Relaxed structures: P-3m1 MgBr2(0001) on F-43m GaN(100)

5 cells of MgBr2(0001) on 6 of GaN(100), with [1-100] along [01-1]; the film is strained by −0.2% and −4.0% in the plane and +1.7% along its normal. The learned potential PET-MAD placed the film on the substrate, for up to three pairs of terminations. DFT then relaxed up to 6 Å on each side of the interface, with the rest of the substrate held and the rest of the film rigid, and the same atoms of each slab alone.

The interface (30 Br, 54 Ga, 15 Mg and 54 N atoms), relaxed in r2SCAN+rVV10:
153
Lattice="0 6.359 0 -9.5386 -3.1795 0 0 0 51.2" pbc="T T F"
Ga -7.947 -1.59 6.849
Ga -4.768 1.589 6.849
Ga -1.588 4.769 6.849
N -6.281 -1.588 7.417
N -9.461 1.591 7.417
N -6.438 1.592 7.411
N -3.102 1.591 7.417
N -0.079 1.592 7.411
N -3.258 4.771 7.411
Ga -9.537 0.001 8.543
Ga -6.36 0.003 8.544
Ga -3.178 0 8.543
Ga -0.001 0.003 8.544
Ga -6.358 3.18 8.543
Ga -3.18 3.183 8.544
N -7.949 0.005 9.673
N -4.769 -0.003 9.672
N -1.59 0.005 9.673
N -7.949 3.177 9.672
N -4.769 3.185 9.673
N -1.589 3.177 9.672
Ga -7.948 -1.589 10.793
Ga -4.769 -1.589 10.794
Ga -7.948 1.591 10.794
Ga -4.769 1.591 10.793
Ga -1.589 1.591 10.794
Ga -1.589 4.771 10.793
N -6.359 -1.59 11.913
N -6.359 1.59 11.913
N -3.179 1.59 11.913
N 0 1.59 11.913
N -3.179 4.769 11.913
N 0 4.769 11.913
Ga -6.359 0 13.037
Ga -3.179 0 13.037
Ga 0 0 13.037
Ga -6.359 3.179 13.037
Ga -3.179 3.18 13.037
Ga 0 3.179 13.037
N -7.949 0 14.161
N -4.769 0 14.161
N -1.59 0 14.161
N -7.949 3.179 14.161
N -4.769 3.18 14.161
N -1.59 3.179 14.161
Ga -7.949 -1.59 15.285
Ga -4.769 -1.59 15.285
Ga -7.949 1.59 15.285
Ga -4.769 1.59 15.285
Ga -1.59 1.59 15.285
Ga -1.59 4.769 15.285
N -6.359 -1.59 16.409
N -6.359 1.59 16.409
N -3.179 1.59 16.409
N 0 1.59 16.409
N -3.179 4.769 16.409
N 0 4.769 16.409
Ga -6.359 0 17.533
Ga -3.179 0 17.533
Ga 0 0 17.533
Ga -6.359 3.179 17.533
Ga -3.179 3.18 17.533
Ga 0 3.179 17.533
N -7.949 0 18.657
N -4.769 0 18.657
N -1.59 0 18.657
N -7.949 3.179 18.657
N -4.769 3.18 18.657
N -1.59 3.179 18.657
Ga -7.949 -1.59 19.781
Ga -4.769 -1.59 19.781
Ga -7.949 1.59 19.781
Ga -4.769 1.59 19.781
Ga -1.59 1.59 19.781
Ga -1.59 4.769 19.781
N -6.359 -1.591 20.899
N -6.359 1.59 20.899
N -3.18 1.588 20.899
N 0 1.59 20.899
N -3.18 4.77 20.899
N 0 4.768 20.899
Ga -6.359 -0.001 22.02
Ga -3.181 -0.001 22.021
Ga -6.359 3.179 22.021
Ga -3.18 3.179 22.02
Ga 0.001 3.179 22.021
Ga 0.001 6.359 22.02
N -7.943 -0.001 23.139
N -4.775 -0.001 23.139
N -1.585 -0.001 23.135
N -7.952 3.179 23.137
N -4.766 3.179 23.137
N -1.594 3.179 23.135
Ga -7.952 -1.592 24.273
Ga -7.952 1.59 24.272
Ga -4.766 1.59 24.272
Ga -1.59 1.589 24.269
Ga -4.766 4.767 24.273
Ga -1.59 4.768 24.269
N -6.359 -1.505 25.41
N -6.359 1.502 25.409
N -0.001 1.5 25.406
N -3.179 1.676 25.406
N -3.179 4.679 25.406
N -0.001 4.856 25.405
Ga -3.17 -0.002 25.975
Ga -6.359 3.178 25.978
Ga -0.009 3.178 25.975
Br -6.354 0.058 28.694
Br -8.277 3.234 28.707
Br -4.431 3.234 28.707
Br -2.516 0.05 28.794
Br -0.654 3.229 28.794
Mg -6.354 -2.065 30.209
Mg -8.213 1.115 30.249
Mg -4.495 1.115 30.249
Mg -0.59 1.092 30.318
Mg -2.58 4.272 30.318
Br -8.24 -1.017 31.795
Br -4.468 -1.017 31.795
Br -2.551 2.134 31.801
Br -6.354 2.179 31.793
Br -0.618 5.313 31.801
Br -6.355 -0.015 35.079
Br -2.54 -0.015 35.079
Br -8.263 3.164 35.079
Br -4.448 3.164 35.079
Br -0.632 3.164 35.079
Mg -8.263 1.035 36.605
Mg -4.448 1.035 36.605
Mg -0.632 1.035 36.605
Mg -6.355 4.215 36.605
Mg -2.54 4.215 36.605
Br -8.263 -1.094 38.129
Br -4.447 -1.094 38.129
Br -6.355 2.085 38.129
Br -2.54 2.085 38.129
Br -0.632 5.265 38.129
Br -6.357 -0.065 41.415
Br -2.541 -0.065 41.415
Br -8.264 3.115 41.415
Br -4.449 3.115 41.415
Br -0.634 3.115 41.415
Mg -8.267 0.984 42.94
Mg -4.451 0.984 42.94
Mg -0.636 0.984 42.94
Mg -6.359 4.164 42.94
Mg -2.544 4.164 42.94
Br -8.264 -1.149 44.471
Br -4.449 -1.149 44.471
Br -6.357 2.03 44.471
Br -2.541 2.03 44.471
Br -0.633 5.21 44.471

The strained slab of P-3m1 MgBr2(0001) alone (30 Br and 15 Mg atoms), relaxed in r2SCAN+rVV10:
45
Lattice="0 6.359 0 -9.5386 -3.1795 0 0 0 28.8" pbc="T T F"
Br -6.355 -0.014 6.526
Br -2.54 -0.015 6.528
Br -8.262 3.165 6.526
Br -4.448 3.167 6.527
Br -0.633 3.164 6.528
Mg -8.265 1.035 8.059
Mg -4.449 1.036 8.059
Mg -0.633 1.035 8.059
Mg -6.356 4.215 8.059
Mg -2.542 4.214 8.06
Br -8.263 -1.101 9.585
Br -4.449 -1.099 9.583
Br -6.355 2.08 9.585
Br -2.54 2.078 9.585
Br -0.633 5.26 9.586
Br -6.352 -0.072 12.883
Br -2.536 -0.072 12.883
Br -8.259 3.107 12.883
Br -4.444 3.107 12.883
Br -0.629 3.107 12.883
Mg -8.259 0.978 14.408
Mg -4.444 0.978 14.408
Mg -0.628 0.978 14.408
Mg -6.352 4.157 14.408
Mg -2.536 4.157 14.408
Br -8.259 -1.151 15.933
Br -4.444 -1.151 15.933
Br -6.351 2.028 15.933
Br -2.536 2.028 15.933
Br -0.628 5.208 15.933
Br -6.353 -0.122 19.218
Br -2.538 -0.122 19.218
Br -8.261 3.058 19.218
Br -4.445 3.058 19.218
Br -0.63 3.058 19.218
Mg -8.263 0.927 20.743
Mg -4.448 0.927 20.743
Mg -0.632 0.927 20.743
Mg -6.355 4.106 20.743
Mg -2.54 4.107 20.743
Br -8.261 -1.207 22.274
Br -4.445 -1.207 22.274
Br -6.353 1.973 22.274
Br -2.538 1.973 22.274
Br -0.63 5.152 22.274

The interface (30 Br, 54 Ga, 15 Mg and 54 N atoms), relaxed in r2SCAN+rVV10:
153
Lattice="0 6.359 0 -9.5386 -3.1795 0 0 0 51.84" pbc="T T F"
N -6.423 1.591 6.504
N -0.064 1.591 6.504
N -3.243 4.771 6.504
Ga -9.533 -2.916 7.715
Ga -9.533 -0.264 7.72
Ga -3.174 -0.264 7.72
Ga -6.354 0.264 7.715
Ga -6.354 2.916 7.72
Ga -3.174 3.443 7.715
N -7.947 -0.003 8.823
N -4.769 0.005 8.822
N -1.588 -0.003 8.823
N -7.949 3.184 8.822
N -4.768 3.177 8.823
N -1.59 3.185 8.822
Ga -7.931 -1.589 9.96
Ga -4.786 -1.589 9.955
Ga -7.966 1.59 9.955
Ga -4.752 1.591 9.96
Ga -1.607 1.59 9.955
Ga -1.572 4.77 9.96
N -6.358 -1.589 11.077
N -6.36 1.59 11.063
N -3.179 1.59 11.077
N -0.001 1.59 11.063
N -3.18 4.77 11.063
N 0.001 4.77 11.077
Ga -6.359 0 12.197
Ga -3.179 0 12.197
Ga 0 0 12.197
Ga -6.359 3.179 12.197
Ga -3.179 3.18 12.197
Ga 0 3.179 12.197
N -7.949 0 13.321
N -4.769 0 13.321
N -1.59 0 13.321
N -7.949 3.179 13.321
N -4.769 3.18 13.321
N -1.59 3.179 13.321
Ga -7.949 -1.59 14.445
Ga -4.769 -1.59 14.445
Ga -7.949 1.59 14.445
Ga -4.769 1.59 14.445
Ga -1.59 1.59 14.445
Ga -1.59 4.769 14.445
N -6.359 -1.59 15.569
N -6.359 1.59 15.569
N -3.179 1.59 15.569
N 0 1.59 15.569
N -3.179 4.769 15.569
N 0 4.769 15.569
Ga -6.359 0 16.693
Ga -3.179 0 16.693
Ga 0 0 16.693
Ga -6.359 3.179 16.693
Ga -3.179 3.18 16.693
Ga 0 3.179 16.693
N -7.949 0 17.817
N -4.769 0 17.817
N -1.59 0 17.817
N -7.949 3.179 17.817
N -4.769 3.18 17.817
N -1.59 3.179 17.817
Ga -7.949 -1.59 18.942
Ga -4.769 -1.59 18.942
Ga -7.949 1.59 18.942
Ga -4.769 1.59 18.942
Ga -1.59 1.59 18.942
Ga -1.59 4.769 18.942
N -6.359 -1.59 20.066
N -6.359 1.59 20.066
N -3.179 1.59 20.066
N 0 1.59 20.066
N -3.179 4.769 20.066
N 0 4.769 20.066
Ga -6.354 0.002 21.185
Ga -3.184 0.002 21.185
Ga -9.534 3.179 21.185
Ga -6.363 3.178 21.185
Ga -3.175 3.178 21.185
Ga -0.004 3.179 21.185
N -7.948 0.003 22.301
N -4.769 0.021 22.309
N -1.59 0.001 22.301
N -7.948 3.171 22.307
N -4.769 3.168 22.304
N -1.59 3.173 22.308
Ga -7.972 -1.582 23.419
Ga -7.922 1.574 23.435
Ga -1.617 1.574 23.431
Ga -4.766 4.763 23.402
Ga -1.562 4.778 23.422
Ga -4.771 1.607 23.457
N -6.367 -1.586 24.483
N -0.039 1.571 24.54
N -3.166 4.775 24.49
N -9.498 1.571 24.553
N -6.351 1.594 24.622
N -3.191 1.595 24.615
Ga -6.108 -0.055 25.669
Ga -3.433 -0.046 25.667
Ga -0.255 3.139 25.664
Ga -9.28 3.152 25.662
Ga -6.605 3.247 25.675
Ga -2.927 3.243 25.673
N -4.768 -0.432 26.815
N -1.575 3.484 26.834
N -7.962 3.554 26.819
Br -6.604 -1.496 29.607
Br -8.518 1.647 29.6
Br -0.875 1.649 29.602
Br -4.697 1.703 29.57
Br -2.793 4.869 29.606
Mg -8.509 -0.467 31.141
Mg -4.697 -0.453 31.111
Mg -6.607 2.73 31.122
Mg -2.786 2.73 31.119
Mg -0.886 5.894 31.141
Br -8.511 -2.599 32.663
Br -6.595 0.599 32.65
Br -2.8 0.601 32.651
Br -4.696 3.775 32.65
Br -0.883 3.762 32.661
Br -6.602 -1.585 35.94
Br -8.509 1.594 35.94
Br -4.694 1.594 35.94
Br -0.879 1.594 35.94
Br -2.786 4.774 35.94
Mg -8.509 -0.535 37.465
Mg -4.694 -0.535 37.465
Mg -6.602 2.645 37.465
Mg -2.786 2.645 37.465
Mg -0.878 5.824 37.465
Br -8.509 -2.664 38.99
Br -6.601 0.515 38.99
Br -2.786 0.515 38.99
Br -4.694 3.695 38.99
Br -0.878 3.695 38.99
Br -6.603 -1.635 42.276
Br -8.511 1.545 42.276
Br -4.695 1.545 42.276
Br -0.88 1.545 42.276
Br -2.788 4.724 42.276
Mg -8.513 -0.586 43.8
Mg -4.698 -0.586 43.8
Mg -6.605 2.594 43.8
Mg -2.79 2.594 43.8
Mg -0.882 5.773 43.8
Br -8.511 -2.719 45.331
Br -6.603 0.46 45.331
Br -2.788 0.46 45.331
Br -4.695 3.64 45.331
Br -0.88 3.64 45.331
